Relaxed crystal structures

Bi2InNbO7 (Imma), relaxed in HSE06:
{"group": "Imma", "cell": {"a": 7.465, "b": 7.55, "c": 10.656}, "sites": [["Bi", "4a", 0, 0, 0], ["Bi", "4c", 0.25, 0.25, 0.25], ["In", "4d", 0.25, 0.25, 0.75], ["Nb", "4b", 0, 0, 0.5], ["O", "4e", 0, 0.25, 0.1299], ["O", "4e", 0, 0.25, 0.4532], ["O", "4e", 0, 0.25, 0.8496], ["O", "16j", 0.1948, 0.0253, 0.6255]]}

LuBi8In3Nb4O28 (P2/m), relaxed in HSE06:
{"group": "P2/m", "cell": {"a": 7.643, "b": 7.555, "c": 10.674, "beta": 90.15}, "sites": [["Lu", "1a", 0, 0, 0], ["Bi", "1b", 0, 0.5, 0], ["Bi", "1c", 0, 0, 0.5], ["Bi", "1e", 0.5, 0.5, 0], ["Bi", "1g", 0.5, 0, 0.5], ["Bi", "4o", 0.2918, 0.2495, 0.7498], ["In", "1d", 0.5, 0, 0], ["In", "1f", 0, 0.5, 0.5], ["In", "1h", 0.5, 0.5, 0.5], ["Nb", "4o", 0.2456, 0.2506, 0.2517], ["O", "2m", 0.2501, 0, 0.6165], ["O", "2m", 0.255, 0, 0.8996], ["O", "2m", 0.2635, 0, 0.2927], ["O", "2n", 0.2497, 0.5, 0.595], ["O", "2n", 0.2495, 0.5, 0.8843], ["O", "2n", 0.2665, 0.5, 0.2142], ["O", "4o", 0.083, 0.2743, 0.3843], ["O", "4o", 0.0837, 0.2287, 0.1174], ["O", "4o", 0.4595, 0.2276, 0.1287], ["O", "4o", 0.4624, 0.2725, 0.3716]]}

Bi2InNbO7 (Pmna), relaxed in HSE06:
{"group": "Pmna", "cell": {"a": 7.548, "b": 7.6, "c": 10.656}, "sites": [["Bi", "2a", 0, 0, 0], ["Bi", "2d", 0, 0.5, 0], ["Bi", "4g", 0.25, 0.212, 0.25], ["In", "2b", 0.5, 0, 0], ["In", "2c", 0.5, 0.5, 0], ["Nb", "4g", 0.25, 0.7457, 0.25], ["O", "4h", 0, 0.2369, 0.793], ["O", "4h", 0, 0.2504, 0.1168], ["O", "4h", 0, 0.2511, 0.4036], ["O", "8i", 0.2246, 0.4171, 0.6164], ["O", "8i", 0.2261, 0.0377, 0.629]]}

Bi8In3Nb4AsO28 (P2/m), relaxed in HSE06:
{"group": "P2/m", "cell": {"a": 7.582, "b": 7.545, "c": 10.641, "beta": 90.26}, "sites": [["Bi", "1a", 0, 0, 0], ["Bi", "1d", 0.5, 0, 0], ["Bi", "1f", 0, 0.5, 0.5], ["Bi", "1h", 0.5, 0.5, 0.5], ["Bi", "4o", 0.2123, 0.2502, 0.7505], ["In", "1b", 0, 0.5, 0], ["In", "1c", 0, 0, 0.5], ["In", "1e", 0.5, 0.5, 0], ["Nb", "4o", 0.2555, 0.2492, 0.2509], ["As", "1g", 0.5, 0, 0.5], ["O", "2m", 0.2353, 0, 0.2031], ["O", "2m", 0.2495, 0, 0.883], ["O", "2m", 0.2524, 0, 0.5955], ["O", "2n", 0.2448, 0.5, 0.2976], ["O", "2n", 0.2513, 0.5, 0.9033], ["O", "2n", 0.2516, 0.5, 0.6173], ["O", "4o", 0.0391, 0.2268, 0.3711], ["O", "4o", 0.0386, 0.2762, 0.1296], ["O", "4o", 0.4188, 0.2758, 0.1175], ["O", "4o", 0.4196, 0.2196, 0.3839]]}

Bi8In3Nb4PO28 (P2/m), relaxed in HSE06:
{"group": "P2/m", "cell": {"a": 7.346, "b": 7.52, "c": 10.766, "beta": 92.49}, "sites": [["Bi", "1a", 0, 0, 0], ["Bi", "1d", 0.5, 0, 0], ["Bi", "1f", 0, 0.5, 0.5], ["Bi", "1h", 0.5, 0.5, 0.5], ["Bi", "4o", 0.2257, 0.2567, 0.7575], ["In", "1b", 0, 0.5, 0], ["In", "1c", 0, 0, 0.5], ["In", "1e", 0.5, 0.5, 0], ["Nb", "4o", 0.2542, 0.2461, 0.2625], ["P", "1g", 0.5, 0, 0.5], ["O", "2m", 0.2317, 0, 0.209], ["O", "2m", 0.234, 0, 0.8693], ["O", "2m", 0.2991, 0, 0.5667], ["O", "2n", 0.2486, 0.5, 0.9036], ["O", "2n", 0.2547, 0.5, 0.3413], ["O", "2n", 0.2619, 0.5, 0.6256], ["O", "4o", 0.0245, 0.2202, 0.3722], ["O", "4o", 0.0408, 0.2842, 0.135], ["O", "4o", 0.4174, 0.3126, 0.1466], ["O", "4o", 0.4219, 0.1709, 0.3966]]}

Bi8In3Nb4BO28 (P2/m), no spin, relaxed in HSE06:
{"group": "P2/m", "cell": {"a": 7.627, "b": 7.42, "c": 10.51, "beta": 94.58}, "sites": [["Bi", "1a", 0, 0, 0], ["Bi", "1d", 0.5, 0, 0], ["Bi", "1f", 0, 0.5, 0.5], ["Bi", "1h", 0.5, 0.5, 0.5], ["Bi", "4o", 0.2018, 0.2474, 0.7527], ["In", "1b", 0, 0.5, 0], ["In", "1c", 0, 0, 0.5], ["In", "1e", 0.5, 0.5, 0], ["Nb", "4o", 0.2736, 0.2415, 0.2598], ["B", "1g", 0.5, 0, 0.5], ["O", "2m", 0.2394, 0, 0.1923], ["O", "2m", 0.2375, 0, 0.8881], ["O", "2m", 0.2224, 0, 0.6256], ["O", "2n", 0.245, 0.5, 0.9172], ["O", "2n", 0.3058, 0.5, 0.3126], ["O", "2n", 0.2647, 0.5, 0.6172], ["O", "4o", 0.0638, 0.2379, 0.3762], ["O", "4o", 0.06, 0.2803, 0.1342], ["O", "4o", 0.4453, 0.2702, 0.1355], ["O", "4o", 0.4202, 0.1527, 0.4042]]}

Bi2InNbO7 (Pmma), no spin, relaxed in HSE06:
{"group": "Pmma", "cell": {"a": 7.555, "b": 7.463, "c": 10.66}, "sites": [["Bi", "2a", 0, 0, 0], ["Bi", "2d", 0, 0.5, 0.5], ["Bi", "4k", 0.25, 0.2432, 0.2553], ["In", "4k", 0.25, 0.2514, 0.7525], ["Nb", "2b", 0, 0.5, 0], ["Nb", "2c", 0, 0, 0.5], ["O", "2e", 0.25, 0, 0.13], ["O", "2e", 0.25, 0, 0.4415], ["O", "2e", 0.25, 0, 0.8517], ["O", "2f", 0.25, 0.5, 0.0315], ["O", "2f", 0.25, 0.5, 0.3708], ["O", "2f", 0.25, 0.5, 0.6532], ["O", "8l", 0.0169, 0.3043, 0.8726], ["O", "8l", 0.0326, 0.1939, 0.6234]]}

Bi8ScIn3Nb4O28 (P2/m), relaxed in HSE06:
{"group": "P2/m", "cell": {"a": 7.581, "b": 7.533, "c": 10.639, "beta": 90.3}, "sites": [["Bi", "1a", 0, 0, 0], ["Bi", "1d", 0.5, 0, 0], ["Bi", "1f", 0, 0.5, 0.5], ["Bi", "1h", 0.5, 0.5, 0.5], ["Bi", "4o", 0.2878, 0.2506, 0.7502], ["Sc", "1b", 0, 0.5, 0], ["In", "1c", 0, 0, 0.5], ["In", "1e", 0.5, 0.5, 0], ["In", "1g", 0.5, 0, 0.5], ["Nb", "4o", 0.2439, 0.2508, 0.2491], ["O", "2m", 0.2476, 0, 0.8834], ["O", "2m", 0.2487, 0, 0.5966], ["O", "2m", 0.2524, 0, 0.2019], ["O", "2n", 0.2475, 0.5, 0.9052], ["O", "2n", 0.2506, 0.5, 0.6172], ["O", "2n", 0.265, 0.5, 0.297], ["O", "4o", 0.081, 0.2244, 0.3825], ["O", "4o", 0.0817, 0.2851, 0.1157], ["O", "4o", 0.4614, 0.224, 0.3701], ["O", "4o", 0.4607, 0.2725, 0.1289]]}

Bi8In3Nb4SbO28 (P2/m), relaxed in HSE06:
{"group": "P2/m", "cell": {"a": 7.605, "b": 7.585, "c": 10.715, "beta": 90.05}, "sites": [["Bi", "1a", 0, 0, 0], ["Bi", "1d", 0.5, 0, 0], ["Bi", "1f", 0, 0.5, 0.5], ["Bi", "1h", 0.5, 0.5, 0.5], ["Bi", "4o", 0.2848, 0.2527, 0.7542], ["In", "1b", 0, 0.5, 0], ["In", "1c", 0, 0, 0.5], ["In", "1e", 0.5, 0.5, 0], ["Nb", "4o", 0.2466, 0.2504, 0.2492], ["Sb", "1g", 0.5, 0, 0.5], ["O", "2m", 0.2399, 0, 0.6054], ["O", "2m", 0.2499, 0, 0.8845], ["O", "2m", 0.269, 0, 0.2105], ["O", "2n", 0.2478, 0.5, 0.6181], ["O", "2n", 0.2476, 0.5, 0.9053], ["O", "2n", 0.2557, 0.5, 0.2864], ["O", "4o", 0.0817, 0.2727, 0.1163], ["O", "4o", 0.0903, 0.2244, 0.3857], ["O", "4o", 0.4632, 0.2745, 0.1277], ["O", "4o", 0.4661, 0.2377, 0.3672]]}

Bi8In4TaNb3O28 (P2/m), relaxed in HSE06:
{"group": "P2/m", "cell": {"a": 7.559, "b": 7.463, "c": 10.659, "beta": 90.02}, "sites": [["Bi", "1a", 0, 0, 0], ["Bi", "1d", 0.5, 0, 0], ["Bi", "1f", 0, 0.5, 0.5], ["Bi", "1h", 0.5, 0.5, 0.5], ["Bi", "4o", 0.2516, 0.2437, 0.745], ["In", "4o", 0.2496, 0.2511, 0.2478], ["Ta", "1b", 0, 0.5, 0], ["Nb", "1c", 0, 0, 0.5], ["Nb", "1e", 0.5, 0.5, 0], ["Nb", "1g", 0.5, 0, 0.5], ["O", "2m", 0.2502, 0, 0.1485], ["O", "2m", 0.2503, 0, 0.5576], ["O", "2m", 0.2502, 0, 0.87], ["O", "2n", 0.2503, 0.5, 0.3472], ["O", "2n", 0.2503, 0.5, 0.6292], ["O", "2n", 0.2507, 0.5, 0.9665], ["O", "4o", 0.0184, 0.3044, 0.1273], ["O", "4o", 0.0322, 0.1939, 0.3766], ["O", "4o", 0.4683, 0.1939, 0.3763], ["O", "4o", 0.4823, 0.3043, 0.1274]]}

Bi8In3GaNb4O28 (P2/m), relaxed in HSE06:
{"group": "P2/m", "cell": {"a": 7.511, "b": 7.512, "c": 10.608, "beta": 90.72}, "sites": [["Bi", "1a", 0, 0, 0], ["Bi", "1d", 0.5, 0, 0], ["Bi", "1f", 0, 0.5, 0.5], ["Bi", "1h", 0.5, 0.5, 0.5], ["Bi", "4o", 0.2162, 0.2494, 0.7496], ["In", "1b", 0, 0.5, 0], ["In", "1c", 0, 0, 0.5], ["In", "1e", 0.5, 0.5, 0], ["Ga", "1g", 0.5, 0, 0.5], ["Nb", "4o", 0.2592, 0.2475, 0.2535], ["O", "2m", 0.2363, 0, 0.1992], ["O", "2m", 0.2481, 0, 0.8822], ["O", "2m", 0.2595, 0, 0.5908], ["O", "2n", 0.2509, 0.5, 0.903], ["O", "2n", 0.2547, 0.5, 0.6184], ["O", "2n", 0.2675, 0.5, 0.3103], ["O", "4o", 0.0389, 0.2286, 0.3711], ["O", "4o", 0.0415, 0.2784, 0.1315], ["O", "4o", 0.4186, 0.1973, 0.3869], ["O", "4o", 0.4242, 0.2768, 0.1207]]}

Bi8In3AlNb4O28 (P2/m), relaxed in HSE06:
{"group": "P2/m", "cell": {"a": 7.487, "b": 7.499, "c": 10.581, "beta": 91.12}, "sites": [["Bi", "1a", 0, 0, 0], ["Bi", "1d", 0.5, 0, 0], ["Bi", "1f", 0, 0.5, 0.5], ["Bi", "1h", 0.5, 0.5, 0.5], ["Bi", "4o", 0.2165, 0.2489, 0.7495], ["In", "1b", 0, 0.5, 0], ["In", "1c", 0, 0, 0.5], ["In", "1e", 0.5, 0.5, 0], ["Al", "1g", 0.5, 0, 0.5], ["Nb", "4o", 0.2615, 0.2464, 0.2549], ["O", "2m", 0.2369, 0, 0.1956], ["O", "2m", 0.2471, 0, 0.8817], ["O", "2m", 0.2622, 0, 0.5895], ["O", "2n", 0.2501, 0.5, 0.9033], ["O", "2n", 0.2563, 0.5, 0.6188], ["O", "2n", 0.2765, 0.5, 0.3141], ["O", "4o", 0.0406, 0.2295, 0.3715], ["O", "4o", 0.0434, 0.2792, 0.1322], ["O", "4o", 0.4179, 0.1863, 0.3888], ["O", "4o", 0.4279, 0.2772, 0.1229]]}

Bi8In3Nb4SbO28 (P2/m), no spin, relaxed in HSE06:
{"group": "P2/m", "cell": {"a": 7.66, "b": 7.579, "c": 10.692, "beta": 89.98}, "sites": [["Sb", "1a", 0, 0, 0], ["Bi", "1b", 0, 0.5, 0], ["Bi", "1c", 0, 0, 0.5], ["Bi", "1e", 0.5, 0.5, 0], ["Bi", "1g", 0.5, 0, 0.5], ["Bi", "4o", 0.2929, 0.2507, 0.7487], ["In", "1d", 0.5, 0, 0], ["In", "1f", 0, 0.5, 0.5], ["In", "1h", 0.5, 0.5, 0.5], ["Nb", "4o", 0.2469, 0.2513, 0.2525], ["O", "2m", 0.2495, 0, 0.616], ["O", "2m", 0.2567, 0, 0.8985], ["O", "2m", 0.262, 0, 0.2906], ["O", "2n", 0.2503, 0.5, 0.5953], ["O", "2n", 0.2511, 0.5, 0.8836], ["O", "2n", 0.2739, 0.5, 0.2183], ["O", "4o", 0.0846, 0.2747, 0.3854], ["O", "4o", 0.0834, 0.2379, 0.1192], ["O", "4o", 0.4595, 0.2271, 0.1288], ["O", "4o", 0.463, 0.2714, 0.3725]]}
